Relaxed structures: Al0.3125Ga0.6875P0.6875Sb0.3125/Ge on Ge(110)

Each layer is strained to the substrate's lattice, and an alloy is one quasirandom cell.

Bulk Al0.3125Ga0.6875P0.6875Sb0.3125, strained in its (110) plane (5 Al, 11 Ga, 11 P and 5 Sb atoms), relaxed in r2SCAN+rVV10:
32
Lattice="7.9903 0 0 0 11.3 0 0 0 8.0041" pbc="T T T"
Al 0.159 0.134 1.019
Ga 3.857 0.14 1.002
P 2.017 4.127 1.025
P 5.963 4.11 1.035
Ga 7.982 5.402 1.02
P 2.019 10.004 1.032
Sb 5.98 9.975 1.02
Ga 3.985 5.53 1.122
Al 5.995 2.638 2.879
P 0.054 1.416 3.004
P 3.951 1.416 2.997
Ga 2.006 2.789 3.013
Sb 0.035 7.056 3.007
P 3.923 7.054 2.997
Al 2.125 8.632 2.994
Ga 5.842 8.453 3.129
Ga 3.828 5.624 4.871
P 5.967 10.024 4.936
Al 0.016 0.051 4.979
Ga 3.978 0.08 5.002
P 2.041 4.108 4.98
Sb 5.968 4.148 4.989
Ga 0.181 5.485 5.012
P 2.018 10.002 4.992
Al 5.985 8.618 6.81
P 0.043 1.416 7.003
P 3.961 1.412 7.012
Ga 2.031 2.81 6.994
Sb 0.041 7.054 7.02
Sb 3.948 7.057 7.006
Ga 2.002 8.74 7.034
Ga 5.972 2.694 7.13

A superlattice of the two layers (10 Al, 22 Ga, 64 Ge, 22 P and 10 Sb atoms), relaxed in r2SCAN:
128
Lattice="7.9903 0 0 0 11.3 0 0 0 31.9888" pbc="T T T"
Ga 7.98 5.456 0.889
Ga 3.851 0.059 1.008
P 5.967 4.14 1.005
P 2.013 4.165 1.043
Ga 3.991 5.584 1.032
P 2.038 9.853 1.036
Al 0.173 0.001 1.084
Sb 5.97 9.869 1.052
Al 5.995 2.569 2.808
P 0.054 1.338 3.021
P 3.953 1.333 2.998
Ga 2.009 2.725 2.982
Sb 0.037 6.997 2.978
P 3.924 6.984 3.006
Al 2.134 8.549 3.029
Ga 5.838 8.366 3.166
Sb 5.971 4.063 4.936
Ga 3.831 5.536 4.858
P 5.97 9.968 4.942
Ga 3.983 0.025 5.014
P 2.039 4.027 4.962
Ga 0.179 5.407 4.973
P 2.021 9.951 4.99
Al 0.018 11.292 4.998
Al 5.99 8.549 6.805
P 0.044 1.349 7.007
P 3.966 1.348 7.015
Ga 2.031 2.738 6.98
Sb 0.044 6.98 6.991
Sb 3.953 6.987 6.982
Ga 2.005 8.666 7.009
Ga 5.977 2.628 7.093
Al 0.161 0.058 9.013
Ga 3.868 0.061 8.998
P 5.969 4.049 8.997
P 2.019 4.067 8.998
Ga 7.985 5.342 9.013
P 2.023 9.929 9.002
Sb 5.988 9.891 9.025
Ga 3.991 5.461 9.099
Al 5.998 2.573 10.835
Al 2.129 8.549 10.945
P 0.055 1.355 10.982
P 3.954 1.357 10.977
Ga 2.007 2.73 10.977
Sb 0.041 6.971 11.03
P 3.924 6.97 10.984
Ga 5.844 8.363 11.131
Ga 3.838 5.538 12.865
P 2.024 9.941 12.897
P 5.965 9.946 12.919
Al 0.01 11.258 12.93
Ga 3.987 0.006 12.968
P 2.042 4.02 12.96
Sb 5.961 4.052 12.958
Ga 0.167 5.384 13.043
P 0.016 1.32 14.95
Sb 3.964 7.066 14.945
Ga 1.998 8.72 14.937
Al 5.989 8.675 14.893
P 3.982 1.324 14.996
Ga 2.012 2.721 14.979
Sb 0.027 7.058 14.992
Ga 5.986 2.625 15.119
Ge 0.002 0.099 17.002
Ge 3.992 0.08 17.02
Ge 1.991 4.189 16.967
Ge 5.998 4.177 17.017
Ge 1.991 9.997 16.982
Ge 5.998 9.983 16.953
Ge 0 5.598 17.143
Ge 3.994 5.586 17.099
Ge 3.997 1.509 19.016
Ge 7.985 1.514 19.01
Ge 1.998 2.903 19.036
Ge 4 7.134 19
Ge 7.984 7.135 19.034
Ge 1.994 8.551 18.972
Ge 5.994 8.569 18.964
Ge 5.989 2.913 19.085
Ge 3.991 0.057 20.991
Ge 7.989 0.057 20.986
Ge 1.997 4.332 21.02
Ge 3.993 5.749 21.024
Ge 7.989 5.745 21.04
Ge 1.996 9.94 21.001
Ge 5.989 9.944 20.994
Ge 5.99 4.336 21.057
Ge -0.001 1.487 22.992
Ge 3.99 1.486 22.992
Ge 1.996 2.907 23.011
Ge 5.988 2.902 23.034
Ge 0 7.144 23.029
Ge 3.99 7.145 23.027
Ge 1.995 8.558 23.03
Ge 5.991 8.552 23.008
Ge 3.992 0.086 25.002
Ge 7.987 0.086 25.005
Ge 1.996 4.302 25.03
Ge 5.988 4.304 25.041
Ge 3.991 5.725 25.021
Ge 7.989 5.719 25.009
Ge 1.996 9.976 25.03
Ge 5.989 9.977 24.994
Ge 3.996 1.47 27.021
Ge 7.984 1.474 27.024
Ge 1.996 2.878 27.032
Ge 5.988 2.894 27.046
Ge 3.996 7.153 27.009
Ge 7.984 7.153 26.979
Ge 1.993 8.562 27.038
Ge 5.992 8.572 26.992
Ge 3.99 0.074 29.038
Ge 1.992 4.331 29.001
Ge 5.994 4.329 29.031
Ge 0.009 5.742 28.953
Ge 3.982 5.732 28.995
Ge 5.998 9.959 29.011
Ge 0 0.098 29.055
Ge 1.988 9.963 29.065
Ge 5.995 8.398 30.901
Ge 3.965 1.483 31.038
Ge 1.998 2.916 31.001
Ge 5.984 2.867 31.006
Ge 0.018 7.021 31.011
Ge 0.022 1.47 31.094
Ge 3.979 7.037 31.052
Ge 1.999 8.495 31.054
